Relaxed structures: F-43m BeSe(110) on Ia-3 Tm2O3(110)

4 cells of BeSe(110) on 1 of Tm2O3(110), with [1-11] along [1-1-1]; the film is strained by +0.5% and +0.5% in the plane and +0.0% along its normal. The learned potential PET-MAD placed the film on the substrate, for up to three pairs of terminations. DFT then relaxed up to 6 Å on each side of the interface, with the rest of the substrate held and the rest of the film rigid, and the same atoms of each slab alone.

The interface (40 Be, 60 O, 40 Se and 40 Tm atoms), relaxed in r2SCAN+rVV10:
180
Lattice="8.9741 0 0 -2.9914 8.4608 0 0 0 50.4" pbc="T T F"
O 3.781 2.333 7.525
O 0.817 4.177 7.472
Tm 4.268 0.216 7.635
O 6.545 5.836 7.671
O 2.389 6.799 7.694
Tm 1.495 2.155 7.821
Tm 4.523 6.399 7.879
O 8.277 1.856 8.038
Tm -1.257 4.062 8.031
O 2.242 0.004 8.092
Tm 1.675 5.228 9.207
O 5.128 0.747 9.52
O 3.954 5.115 9.488
O 5.145 7.646 9.483
Tm 4.297 2.916 9.609
Tm -1.66 7.125 9.554
O 1.999 2.999 9.771
O 6.458 3.315 9.778
O -0.471 5.265 9.76
Tm 7.327 1.216 9.891
O -0.73 8.374 11.202
O 1.982 6.26 11.271
Tm 4.284 6.454 11.311
O -0.456 2.254 11.476
Tm -1.48 4.241 11.54
O 6.456 6.208 11.611
Tm 1.493 8.455 11.552
Tm 1.702 2.003 11.77
O 3.986 2.202 11.755
O 6.715 0.06 11.871
Tm -1.298 7.263 13.203
O 6.439 3.17 13.281
O 3.972 5.47 13.289
Tm 7.676 1.337 13.446
O -0.457 5.144 13.366
Tm 1.694 5.568 13.446
O 2.01 3.399 13.525
O 0.842 0.782 13.61
O 0.842 7.684 13.602
Tm 4.289 3.313 13.688
Tm 7.281 4.37 15.035
O -2.28 6.58 15.041
O 3.833 8.456 14.956
O 3.703 1.794 15.193
Tm 1.496 2.115 15.277
Tm 4.487 6.346 15.277
O -0.712 2.437 15.362
O 2.28 6.111 15.514
Tm 1.693 8.321 15.52
O 5.141 4.235 15.599
Tm 7.676 0.918 16.867
O 2.149 3.448 16.945
O 0.981 0.831 17.029
O -0.842 5.008 16.953
Tm 4.289 2.893 17.109
Tm -1.694 7.123 17.109
O 0.457 7.547 17.189
O 5.526 1.061 17.274
O 5.002 7.221 17.266
Tm 1.298 5.428 17.352
O 5.271 4.143 18.62
O 7.993 2.071 18.705
Tm 1.298 2.255 18.699
Tm 4.487 0 18.941
Tm -1.496 4.23 18.941
O 2.535 6.487 18.856
O 3.448 1.974 19.026
Tm 4.685 6.206 19.183
O -2.01 6.39 19.177
O 0.712 4.318 19.262
O 0.991 1.242 20.627
Tm 4.675 3.03 20.582
O 0.441 7.416 20.628
O 5.511 0.911 20.73
Tm 7.668 1.321 20.751
Tm 1.683 5.57 20.773
O 5.002 7.627 20.831
O 6.854 3.454 20.904
O 3.817 5.035 20.901
Tm -1.719 7.55 21.007
O 0.813 4.213 22.328
Tm 4.227 0.143 22.398
O 3.633 2.272 22.373
O 6.655 6.053 22.57
Tm 4.413 6.331 22.613
Tm 1.476 2.09 22.65
O 2.232 6.718 22.679
O 8.309 1.675 22.836
Tm -1.364 4.084 22.827
O -0.902 8.402 22.967
O 6.239 2.934 23.821
O 3.726 4.815 23.795
Tm 1.679 5.135 24.156
Tm -1.76 7.096 24.416
O 4.965 0.72 24.526
Tm 7.13 1.143 24.51
Tm 4.257 2.95 24.462
O 5.068 7.517 24.624
O 1.978 2.99 24.683
O -0.581 5.298 24.743
Be 4.565 0.195 25.929
Be 4.668 6.812 26.021
Be 1.642 2.472 26.099
Be -1.11 4.709 26.127
Se 2.399 0.366 26.305
Se 5.589 4.786 26.3
Se 2.466 6.718 26.329
Se -0.52 2.575 26.399
Se 5.452 1.509 27.917
Se 2.523 3.601 27.985
Se 5.454 7.86 28.013
Be 4.787 3.667 28.069
Se -0.469 5.738 28.069
Be 1.755 5.703 28.141
Be -1.277 7.825 28.144
Be 7.681 1.49 28.15
Be 4.738 0.462 29.828
Se 2.5 0.457 29.893
Se -0.491 2.571 29.903
Be 1.761 2.564 29.851
Be -1.246 4.675 29.876
Se 5.493 4.685 29.897
Se 2.506 6.808 29.897
Be 4.738 6.795 29.858
Se 5.488 1.509 31.686
Be 7.729 1.504 31.686
Se 2.497 3.624 31.686
Be 4.737 3.619 31.686
Se -0.494 5.739 31.686
Be 1.746 5.734 31.686
Be -1.245 7.849 31.686
Se 5.488 7.854 31.686
Be 4.737 0.446 33.508
Se 2.497 0.451 33.508
Se -0.494 2.566 33.508
Be 1.746 2.561 33.508
Be -1.245 4.677 33.508
Se 5.488 4.682 33.508
Se 2.497 6.797 33.508
Be 4.737 6.792 33.508
Se 5.488 1.509 35.33
Be 7.729 1.504 35.33
Se 2.497 3.624 35.33
Be 4.737 3.619 35.33
Se -0.494 5.739 35.33
Be 1.746 5.734 35.33
Be -1.245 7.849 35.33
Se 5.488 7.854 35.33
Be 4.737 0.446 37.152
Se 2.497 0.451 37.152
Se -0.494 2.566 37.152
Be 1.746 2.561 37.152
Be -1.245 4.677 37.152
Se 5.488 4.682 37.152
Se 2.497 6.797 37.152
Be 4.737 6.792 37.152
Be 7.726 1.501 38.948
Be 4.734 3.616 38.948
Be 1.743 5.731 38.948
Be -1.248 7.846 38.948
Se 5.483 1.502 38.968
Se 2.491 3.617 38.968
Se -0.5 5.732 38.968
Se 5.482 7.847 38.968
Se 2.499 0.455 40.775
Be 4.743 0.456 40.833
Se -0.493 2.57 40.775
Be 1.752 2.571 40.833
Be -1.24 4.686 40.833
Se 5.49 4.685 40.775
Se 2.498 6.801 40.775
Be 4.743 6.802 40.833
Be 7.515 1.202 42.158
Be 4.524 3.317 42.158
Be 1.532 5.433 42.158
Be -1.459 7.548 42.158
Se 5.443 1.445 42.701
Se 2.452 3.561 42.701
Se -0.54 5.676 42.701
Se 5.443 7.791 42.701

The strained slab of F-43m BeSe(110) alone (40 Be and 40 Se atoms), relaxed in r2SCAN+rVV10:
80
Lattice="8.9741 0 0 -2.9914 8.4608 0 0 0 30.24" pbc="T T F"
Se 2.473 0.407 6.838
Se -0.519 2.522 6.838
Se 5.464 4.638 6.837
Se 2.472 6.752 6.837
Be 4.546 0.165 7.382
Be 1.553 2.281 7.382
Be -1.437 4.396 7.382
Be 4.545 6.511 7.382
Be 7.754 1.532 8.705
Be 4.763 3.648 8.705
Be 1.772 5.762 8.705
Be -1.22 7.877 8.705
Se 5.51 1.533 8.765
Se 2.52 3.647 8.764
Se -0.472 5.762 8.765
Se 5.51 7.877 8.764
Se 2.512 0.464 10.569
Be 4.756 0.465 10.592
Se -0.479 2.579 10.569
Be 1.765 2.58 10.591
Be -1.226 4.695 10.592
Se 5.504 4.695 10.569
Se 2.512 6.81 10.569
Be 4.756 6.81 10.592
Se 5.51 1.53 12.388
Be 7.751 1.525 12.388
Se 2.519 3.646 12.388
Be 4.759 3.64 12.388
Se -0.473 5.761 12.388
Be 1.768 5.756 12.388
Be -1.224 7.871 12.388
Se 5.51 7.876 12.388
Se 2.519 0.473 14.21
Be 4.759 0.468 14.21
Se -0.473 2.588 14.21
Be 1.768 2.583 14.21
Be -1.223 4.698 14.21
Se 5.51 4.703 14.21
Se 2.519 6.818 14.21
Be 4.759 6.813 14.21
Se 5.51 1.53 16.032
Be 7.751 1.525 16.032
Se 2.519 3.646 16.032
Be 4.759 3.64 16.032
Se -0.473 5.761 16.032
Be 1.768 5.756 16.032
Be -1.224 7.871 16.032
Se 5.51 7.876 16.032
Se 2.519 0.473 17.854
Be 4.759 0.468 17.854
Se -0.473 2.588 17.854
Be 1.768 2.583 17.854
Be -1.223 4.698 17.854
Se 5.51 4.703 17.854
Se 2.519 6.818 17.854
Be 4.759 6.813 17.854
Se 5.504 1.523 19.67
Be 7.747 1.522 19.65
Se 2.513 3.638 19.67
Be 4.756 3.637 19.65
Se -0.478 5.753 19.67
Be 1.765 5.753 19.65
Be -1.227 7.868 19.65
Se 5.504 7.869 19.67
Se 2.52 0.476 21.477
Be 4.765 0.477 21.535
Se -0.471 2.591 21.477
Be 1.774 2.593 21.535
Be -1.218 4.708 21.535
Se 5.511 4.707 21.477
Se 2.52 6.822 21.477
Be 4.765 6.823 21.535
Be 7.537 1.224 22.861
Be 4.545 3.339 22.861
Be 1.554 5.454 22.861
Be -1.437 7.569 22.861
Se 5.465 1.467 23.404
Se 2.474 3.582 23.404
Se -0.518 5.697 23.404
Se 5.465 7.812 23.404

The interface (40 Be, 60 O, 40 Se and 40 Tm atoms), relaxed in r2SCAN+rVV10:
180
Lattice="8.9741 0 0 -2.9914 8.4608 0 0 0 50.4" pbc="T T F"
O 5.285 7.803 7.441
O 5.024 0.738 7.469
Tm 1.668 5.014 7.471
O 3.837 5.029 7.498
O -0.47 5.385 7.646
Tm 4.261 2.841 7.677
Tm -1.702 7.145 7.721
O 1.955 2.964 7.782
Tm 7.169 1.152 7.894
O 6.354 3.212 7.857
Tm 4.294 6.427 9.101
O 1.958 6.209 9.25
O -0.754 8.384 9.152
O -0.494 2.21 9.418
Tm -1.48 4.199 9.385
O 6.466 6.216 9.516
Tm 1.469 8.436 9.455
O 3.959 2.175 9.746
O 6.672 0.063 9.776
Tm 1.652 2.002 9.752
O 6.459 3.179 11.218
O 4.008 5.509 11.193
Tm -1.324 7.247 11.159
O -0.474 5.143 11.294
Tm 7.643 1.317 11.376
Tm 1.699 5.575 11.401
O 2.008 3.395 11.485
O 0.832 7.704 11.537
O 0.826 0.785 11.56
Tm 4.305 3.314 11.625
Tm 7.281 4.37 13.049
O 3.833 8.456 12.971
O -2.28 6.58 13.056
O 3.703 1.794 13.207
Tm 1.496 2.115 13.292
Tm 4.487 6.346 13.292
O -0.712 2.437 13.377
O 2.28 6.111 13.528
Tm 1.693 8.321 13.534
O 5.141 4.235 13.613
Tm 7.676 0.918 14.881
O 0.981 0.831 15.044
O 2.149 3.448 14.959
O -0.842 5.008 14.967
Tm 4.289 2.893 15.124
Tm -1.694 7.123 15.124
O 0.457 7.547 15.203
O 5.526 1.061 15.288
O 5.002 7.221 15.28
Tm 1.298 5.428 15.366
O 5.271 4.143 16.634
O 7.993 2.071 16.719
Tm 1.298 2.255 16.713
O 2.535 6.487 16.87
Tm 4.487 0 16.955
O 3.448 1.974 17.04
Tm -1.496 4.23 16.955
Tm 4.685 6.206 17.198
O -2.01 6.39 17.191
O 0.712 4.318 17.276
Tm 4.685 3.033 18.545
O 0.981 1.24 18.631
O 0.456 7.4 18.622
O 5.526 0.913 18.707
Tm 7.676 1.337 18.787
Tm 1.694 5.568 18.787
O 6.825 3.453 18.944
O 5.002 7.63 18.867
O 3.833 5.012 18.952
Tm -1.693 7.543 19.029
O 0.815 4.207 20.288
Tm 4.296 0.138 20.391
O 3.713 2.343 20.405
Tm 1.492 2.095 20.637
O 6.692 6.03 20.554
Tm 4.492 6.348 20.623
O 2.295 6.666 20.659
O 8.232 1.859 20.876
Tm -1.302 4.087 20.861
O -0.855 8.439 20.906
Tm 1.719 5.148 22.173
O 5.158 0.823 22.336
O 4.021 5.045 22.348
O 5.138 7.651 22.397
Tm 4.283 2.885 22.488
Tm -1.684 7.151 22.485
O 2.082 2.998 22.596
O 6.442 3.359 22.606
O -0.469 5.321 22.627
Tm 7.318 1.215 22.781
O 2.317 0.108 23.678
O 2.125 6.506 23.686
O -0.316 2.447 23.933
Tm 4.226 6.476 24.038
Tm -1.441 4.217 24.201
Tm 1.437 8.385 24.217
Tm 1.681 1.915 24.432
O 6.405 6.112 24.649
O 6.634 0.059 24.708
O 3.893 2.124 24.653
Be -2.109 6.723 26.018
Be 7.081 0.582 26.085
Be 4.221 2.665 26.054
Se 3.287 4.716 26.23
Se 6.379 2.694 26.348
Se 0.202 6.707 26.276
Se 0.298 0.387 26.379
Be 1.25 4.957 26.826
Se 3.306 1.498 27.99
Se 3.249 7.857 28.018
Be 1.078 1.415 28.138
Se 0.293 3.561 28.141
Se 6.241 5.738 28.064
Be 4.027 5.759 28.126
Be 1.01 7.836 28.108
Be 6.993 3.664 28.177
Se 0.272 0.423 29.942
Be 6.993 0.42 29.878
Be 4.019 2.533 29.877
Se 6.257 2.537 29.935
Se 3.273 4.657 29.914
Be -1.981 6.78 29.895
Se 0.267 6.778 29.922
Be 1.047 4.679 29.957
Be 1.027 1.491 31.727
Se 3.267 1.486 31.727
Se 0.275 3.602 31.727
Be 7.01 3.606 31.727
Be 4.018 5.721 31.727
Se 6.258 5.717 31.727
Be 1.027 7.837 31.727
Se 3.267 7.832 31.727
Se 0.275 0.429 33.549
Be 7.01 0.433 33.549
Be 4.018 2.549 33.549
Se 6.258 2.544 33.549
Be 1.027 4.664 33.549
Se 3.267 4.659 33.549
Be -1.964 6.779 33.549
Se 0.275 6.774 33.549
Be 1.027 1.491 35.371
Se 3.267 1.486 35.37
Se 0.275 3.602 35.37
Be 7.01 3.606 35.371
Be 4.018 5.721 35.371
Se 6.258 5.717 35.37
Be 1.027 7.837 35.371
Se 3.267 7.832 35.37
Se 0.275 0.429 37.192
Be 7.01 0.433 37.193
Be 4.018 2.549 37.193
Se 6.258 2.544 37.192
Be 1.027 4.664 37.193
Se 3.267 4.659 37.192
Be -1.964 6.779 37.193
Se 0.275 6.774 37.192
Be 1.029 1.495 38.989
Se 3.272 1.494 39.009
Se 0.28 3.61 39.009
Be 7.011 3.61 38.989
Be 4.02 5.725 38.989
Se 6.263 5.725 39.009
Be 1.029 7.84 38.989
Se 3.272 7.84 39.009
Se 0.272 0.426 40.816
Se 6.255 2.541 40.816
Se 3.264 4.657 40.816
Se 0.272 6.772 40.816
Be 7.002 0.425 40.874
Be 4.011 2.54 40.874
Be 1.02 4.655 40.874
Be -1.972 6.77 40.874
Be 1.24 1.793 42.199
Be 7.222 3.908 42.199
Be 4.231 6.023 42.199
Be 1.24 8.139 42.199
Se 3.311 1.55 42.742
Se 0.32 3.665 42.742
Se 6.303 5.781 42.742
Se 3.311 7.896 42.742
